Relaxed surfaces of Ni2MnIn (Fm-3m)

Miller indices refer to the conventional cell with roughly a = 6.1 Å. A slab's termination, or an adsorbate's site, needn't be the most stable one. Unless it was free, the lattice is the bulk crystal's, which may come from another functional.

A (110) slab (5 In, 5 Mn and 10 Ni atoms, net moment 24.7 μB), relaxed in r2SCAN:
20
Lattice="4.2614 0 0 0 6.0266 0 0 0 22.8628" pbc="T T F"
In 0 3.013 6.867
Mn 0 0 7.183
Ni 2.131 1.619 7.343
Ni 2.131 4.408 7.343
Ni 0 1.562 9.249
Ni 0 4.464 9.249
In 2.131 0 9.311
Mn 2.131 3.013 9.352
Mn 0 0 11.431
Ni 2.131 1.494 11.431
In 0 3.013 11.431
Ni 2.131 4.533 11.431
Mn 2.131 3.013 13.511
In 2.131 0 13.552
Ni 0 1.562 13.614
Ni 0 4.464 13.614
Ni 2.131 1.619 15.52
Ni 2.131 4.408 15.52
Mn 0 0 15.68
In 0 3.013 15.996

A (331) slab (16 In, 16 Mn and 32 Ni atoms, net moment 78.7 μB), relaxed in r2SCAN:
64
Lattice="8.5228 0 0 2.1307 9.2875 0 0 0 25.4007" pbc="T T F"
Mn 2.141 9.096 7.353
In 2.16 6.128 7.53
In 6.395 6.262 7.647
Ni 4.199 7.584 7.835
Ni 8.623 7.569 7.835
Ni 4.285 4.936 8.379
Ni 8.529 4.99 8.361
Mn 6.433 3.457 8.54
Mn 2.105 3.444 8.573
In 6.29 0.547 8.978
In 2.239 0.552 9.005
Ni 8.525 1.899 8.983
Ni 4.27 2.138 9.034
Ni 6.397 8.232 9.524
Ni 2.133 8.267 9.627
Mn 4.261 6.836 10.032
Mn 8.527 6.834 10.039
Ni 2.12 5.427 10.257
Ni 6.406 5.405 10.264
In 8.53 3.898 10.64
In 4.256 3.972 10.709
Ni 6.389 2.396 10.912
Ni 2.137 2.387 10.956
Mn 4.262 0.947 11.262
Mn 8.527 0.955 11.313
Ni 4.249 8.833 11.598
Ni 8.538 8.841 11.575
In 6.399 7.367 12.005
In 2.125 7.335 12.057
Ni 4.277 5.923 12.4
Ni 8.508 5.859 12.383
Mn 2.124 4.405 12.699
Mn 6.399 4.393 12.702
Ni 4.246 2.875 13.001
Ni 8.538 2.94 13.018
In 6.398 1.463 13.344
In 2.123 1.432 13.396
Ni 10.638 9.245 13.826
Ni 6.405 9.253 13.803
Mn 8.519 7.844 14.088
Mn 4.261 7.852 14.139
Ni 6.385 6.412 14.445
Ni 2.134 6.403 14.488
In 4.267 4.827 14.691
In 8.516 4.9 14.76
Ni 2.117 3.394 15.136
Ni 6.403 3.372 15.144
Mn 4.262 1.963 15.368
Mn 8.519 1.965 15.362
Ni 6.39 0.532 15.774
Ni 2.126 0.566 15.876
Ni 4.253 6.661 16.367
Ni 8.521 6.899 16.417
In 6.284 8.247 16.396
In 2.233 8.251 16.422
Mn 6.418 5.354 16.828
Mn 2.089 5.342 16.861
Ni 8.517 3.808 17.039
Ni 4.238 3.863 17.022
Ni 4.324 1.215 17.566
Ni 8.423 1.23 17.565
In 2.128 2.537 17.754
In 6.363 2.671 17.871
Mn 8.512 8.99 18.047

A (221) slab (11 In, 11 Mn and 22 Ni atoms, net moment 53.8 μB), relaxed in r2SCAN:
44
Lattice="4.2614 0 0 0 12.7842 0 0 0 25.3887" pbc="T T F"
In 0 2.637 7.464
Ni 2.131 3.959 7.517
Mn 2.131 9.219 7.839
Ni 2.131 1.466 8.337
In 2.131 6.338 8.415
Ni 0 7.772 8.429
Mn 0 0.006 8.688
Ni 0 4.932 9.097
Ni 2.131 11.439 9.257
In 0 10.029 9.56
Mn 2.131 3.545 9.763
Ni 0 2.137 10.179
Ni 2.131 8.465 10.181
In 2.131 0.73 10.749
Mn 0 7.074 10.715
Ni 2.131 5.726 11.117
Ni 0 12.047 11.221
In 0 4.295 11.654
Mn 2.131 10.625 11.694
Ni 0 9.241 12.135
Ni 2.131 2.888 12.209
Mn 0 1.42 12.694
In 2.131 7.813 12.694
Ni 2.131 12.737 13.179
Ni 0 6.385 13.254
Mn 2.131 5 13.695
In 0 11.33 13.735
Ni 0 3.578 14.168
Ni 2.131 9.899 14.272
In 2.131 2.111 14.64
Mn 0 8.551 14.674
Ni 0 0.704 15.21
Ni 2.131 7.16 15.208
Mn 2.131 12.08 15.625
In 0 5.596 15.829
Ni 2.131 4.186 16.132
Ni 0 10.693 16.291
Mn 0 2.835 16.701
Ni 0 7.853 16.96
In 2.131 9.287 16.973
Ni 2.131 1.375 17.051
Mn 2.131 6.406 17.55
In 0 0.204 17.924
Ni 2.131 11.667 17.872

A (111) slab (3 In, 3 Mn and 6 Ni atoms, net moment 14.3 μB), relaxed in r2SCAN with the first 4 atoms held:
12
Lattice="4.2614 0 0 -2.1307 3.6905 0 0 0 23.9084" pbc="T T F"
Ni 0 2.46 10.649
In 2.131 1.23 11.519
Ni 0 0 12.389
Mn 0 2.46 13.259
Ni 0 0 7.559
In 0 2.46 7.902
Ni 2.131 1.23 8.879
Mn 0 0 9.852
Ni 2.131 1.23 14.104
In 0 0 15.107
Ni 0 2.46 15.745
Mn 2.131 1.23 16.626
